Relaxed crystal structures

Sr4MnPdO8 (Cmmm), relaxed in r2SCAN:
{"group": "Cmmm", "cell": {"a": 5.457, "b": 12.494, "c": 5.458}, "sites": [["Sr", "4i", 0, 0.3555, 0], ["Sr", "4j", 0, 0.1428, 0.5], ["Mn", "2a", 0, 0, 0], ["Pd", "2c", 0.5, 0, 0.5], ["O", "4i", 0, 0.155, 0], ["O", "4j", 0, 0.3379, 0.5], ["O", "8o", 0.2443, 0, 0.2437]]}

Sr3MnRuO7 (I4mm), relaxed in r2SCAN:
{"group": "I4mm", "cell": {"a": 3.871, "c": 20.255}, "sites": [["Sr", "2a", 0, 0, 0], ["Sr", "2a", 0, 0, 0.1754], ["Sr", "2a", 0, 0, 0.3682], ["Mn", "2a", 0, 0, 0.5826], ["Ru", "2a", 0, 0, 0.7776], ["O", "2a", 0, 0, 0.4895], ["O", "2a", 0, 0, 0.6793], ["O", "2a", 0, 0, 0.8771], ["O", "4b", 0, 0.5, 0.0852], ["O", "4b", 0, 0.5, 0.2783]]}

Sr3LaMn2O8 (Amm2), relaxed in r2SCAN:
{"group": "Amm2", "cell": {"a": 5.463, "b": 5.465, "c": 12.341}, "sites": [["Sr", "2a", 0, 0, 0], ["Sr", "2a", 0, 0, 0.2837], ["Sr", "2b", 0.5, 0, 0.4972], ["La", "2b", 0.5, 0, 0.7804], ["Mn", "2a", 0, 0, 0.6385], ["Mn", "2b", 0.5, 0, 0.1394], ["O", "2a", 0, 0, 0.4837], ["O", "2a", 0, 0, 0.7997], ["O", "2b", 0.5, 0, 0.2983], ["O", "2b", 0.5, 0, 0.9758], ["O", "8f", 0.2543, 0.2472, 0.6428]]}

SrEuMnO4 (I4mm), relaxed in r2SCAN:
{"group": "I4mm", "cell": {"a": 3.84, "c": 12.188}, "sites": [["Sr", "2a", 0, 0, 0], ["Eu", "2a", 0, 0, 0.2831], ["Mn", "2a", 0, 0, 0.6425], ["O", "2a", 0, 0, 0.4809], ["O", "2a", 0, 0, 0.8026], ["O", "4b", 0, 0.5, 0.1482]]}

SrEuMnO4 (I4mm), relaxed in r2SCANh:
{"group": "I4mm", "cell": {"a": 3.84, "c": 12.157}, "sites": [["Sr", "2a", 0, 0, 0], ["Eu", "2a", 0, 0, 0.2834], ["Mn", "2a", 0, 0, 0.6418], ["O", "2a", 0, 0, 0.4799], ["O", "2a", 0, 0, 0.8016], ["O", "4b", 0, 0.5, 0.1471]]}

Sr6Mn3FeO14 (Amm2), relaxed in r2SCAN:
{"group": "Amm2", "cell": {"a": 5.395, "b": 5.395, "c": 19.984}, "sites": [["Sr", "2a", 0, 0, 0], ["Sr", "2a", 0, 0, 0.1822], ["Sr", "2a", 0, 0, 0.3662], ["Sr", "2b", 0.5, 0, 0.5003], ["Sr", "2b", 0.5, 0, 0.6822], ["Sr", "2b", 0.5, 0, 0.8658], ["Mn", "2a", 0, 0, 0.5861], ["Mn", "2a", 0, 0, 0.7788], ["Mn", "2b", 0.5, 0, 0.2801], ["Fe", "2b", 0.5, 0, 0.0868], ["O", "2a", 0, 0, 0.4909], ["O", "2a", 0, 0, 0.6836], ["O", "2a", 0, 0, 0.874], ["O", "2b", 0.5, 0, 0.1816], ["O", "2b", 0.5, 0, 0.3744], ["O", "2b", 0.5, 0, 0.9918], ["O", "8f", 0.2493, 0.2492, 0.5873], ["O", "8f", 0.2507, 0.2495, 0.2782]]}

Sr3MnRuO7 (Cmcm), relaxed in r2SCAN:
{"group": "Cmcm", "cell": {"a": 5.559, "b": 19.931, "c": 5.559}, "sites": [["Sr", "4c", 0, 0.7497, 0.25], ["Sr", "4c", 0, 0.567, 0.25], ["Sr", "4c", 0, 0.9317, 0.25], ["Mn", "4c", 0, 0.3484, 0.25], ["Ru", "4c", 0, 0.1537, 0.25], ["O", "4c", 0, 0.2516, 0.25], ["O", "4c", 0, 0.4425, 0.25], ["O", "4c", 0, 0.0554, 0.25], ["O", "16h", 0.2489, 0.3459, 0.0008]]}

Sr2RuO4 (I4/mmm), no spin, relaxed in r2SCAN:
{"group": "I4/mmm", "cell": {"a": 3.851, "c": 12.793}, "sites": [["Sr", "4e", 0, 0, 0.3528], ["Ru", "2a", 0, 0, 0], ["O", "4c", 0, 0.5, 0], ["O", "4e", 0, 0, 0.1622]]}
